Relaxed surfaces of ScCuSn (P63mc)

Miller indices refer to the conventional cell with roughly a = 4.4 Å, c = 6.8 Å. A slab's termination, or an adsorbate's site, needn't be the most stable one. Unless it was free, the lattice is the bulk crystal's, which may come from another functional.

A (10-12) slab with C added as an adsorbate (CCu12Sc12Sn12), relaxed in RPBE with the first 20 atoms held:
37
Lattice="8.9278 0 0 0 10.4022 0 0 0 21.4489" pbc="T T F"
Sn 2.232 0.184 6.179
Sn 6.696 0.184 6.179
Sc 0 2.28 6.72
Sc 4.464 2.28 6.72
Cu 0 5.717 6.83
Cu 4.464 5.717 6.83
Sc 2.232 7.57 6.843
Sc 6.696 7.57 6.843
Sn 2.232 4.33 6.925
Sn 6.696 4.33 6.925
Cu 0 9.902 7.434
Cu 4.464 9.902 7.434
Sn 0 7.645 8.786
Sn 4.464 7.645 8.786
Cu 2.232 2.907 9.301
Cu 6.696 2.907 9.301
Sc 0 4.65 9.311
Sc 4.464 4.65 9.311
Sc 2.232 9.852 9.311
Sc 6.696 9.852 9.311
Sn 0 1.483 9.685
Sn 4.464 1.545 9.752
Cu 2.234 7.081 10.101
Cu 6.694 7.081 10.101
Cu 4.464 9.898 11.381
Sn 2.243 4.79 11.506
Sn 6.685 4.79 11.506
Sc 2.133 1.646 11.933
Sc 6.795 1.646 11.933
Cu 4.464 3.486 11.874
Sc 0 6.95 11.863
Sc 4.464 6.916 11.886
Cu 0 10.09 11.921
Cu 0 3.629 12.042
C 0 1.672 12.136
Sn 2.254 8.848 12.324
Sn 6.674 8.848 12.324

A (10-12) slab with C added as an adsorbate (CCu12Sc12Sn12), relaxed in RPBE with the first 16 atoms held:
37
Lattice="8.9278 0 0 0 10.4022 0 0 0 21.4489" pbc="T T F"
Sn 2.232 8.908 6.56
Sn 6.696 8.908 6.56
Sc 2.232 1.609 7.146
Sc 6.696 1.609 7.146
Cu 0 3.378 7.088
Cu 4.464 3.378 7.088
Sc 0 6.93 7.063
Sc 4.464 6.93 7.063
Sn 2.232 4.75 7.424
Sn 6.696 4.75 7.424
Cu 0 9.915 7.555
Cu 4.464 9.915 7.555
Cu 2.232 7.151 8.786
Cu 6.696 7.151 8.786
Sn 0 1.487 9.301
Sn 4.464 1.487 9.301
Sc 0 4.665 9.655
Sc 4.464 4.721 9.712
Sc 2.22 9.88 9.666
Sc 6.708 9.88 9.666
Cu 2.238 2.862 9.783
Cu 6.69 2.862 9.783
Sn 4.464 7.848 9.95
Sn 0 7.663 10.146
Cu 0 9.871 11.564
Sn 2.223 4.308 12.067
Sn 6.705 4.308 12.067
Cu 0 5.689 12.112
Sc 2.336 7.541 12.148
Sc 6.592 7.541 12.148
Cu 4.464 9.567 12.081
Sc 0 2.307 12.226
Sc 4.464 2.269 12.21
Cu 4.464 5.575 12.34
C 4.464 7.522 12.308
Sn 2.206 0.316 12.695
Sn 6.722 0.316 12.695
